Relaxed crystal structures

Zn3N2 (Ia-3), relaxed in r2SCANh:
{"group": "Ia-3", "cell": {"a": 9.7}, "sites": [["Zn", "48e", 0.0996, 0.1475, 0.6242], ["N", "8a", 0, 0, 0], ["N", "24d", 0.2713, 0, 0.25]]}

SrZn2N2 (P-3m1), relaxed in r2SCANh:
{"group": "P-3m1", "cell": {"a": 3.522, "c": 6.214}, "sites": [["Sr", "1a", 0, 0, 0], ["Zn", "2d", "1/3", "2/3", 0.3714], ["N", "2d", "1/3", "2/3", 0.723]]}

Zn3WN4 (Pmn21), relaxed in r2SCANh:
{"group": "Pmn2_1", "cell": {"a": 6.514, "b": 5.634, "c": 5.297}, "sites": [["Zn", "2a", 0, 0.1673, 0], ["Zn", "4b", 0.2486, 0.3323, 0.4993], ["W", "2a", 0, 0.83, 0.4995], ["N", "2a", 0, 0.1424, 0.6152], ["N", "2a", 0, 0.8291, 0.1498], ["N", "4b", 0.2358, 0.6739, 0.6149]]}

CaZn2N2 (P-3m1), relaxed in r2SCANh:
{"group": "P-3m1", "cell": {"a": 3.438, "c": 5.966}, "sites": [["Ca", "1a", 0, 0, 0], ["Zn", "2d", "1/3", "2/3", 0.3619], ["N", "2d", "1/3", "2/3", 0.7381]]}

Mo3Zn2N (P4132), relaxed in r2SCANh:
{"group": "P4_132", "cell": {"a": 6.755}, "sites": [["Mo", "12d", 0.125, 0.2061, 0.4561], ["Zn", "8c", 0.0698, 0.0698, 0.0698], ["N", "4a", 0.375, 0.375, 0.375]]}
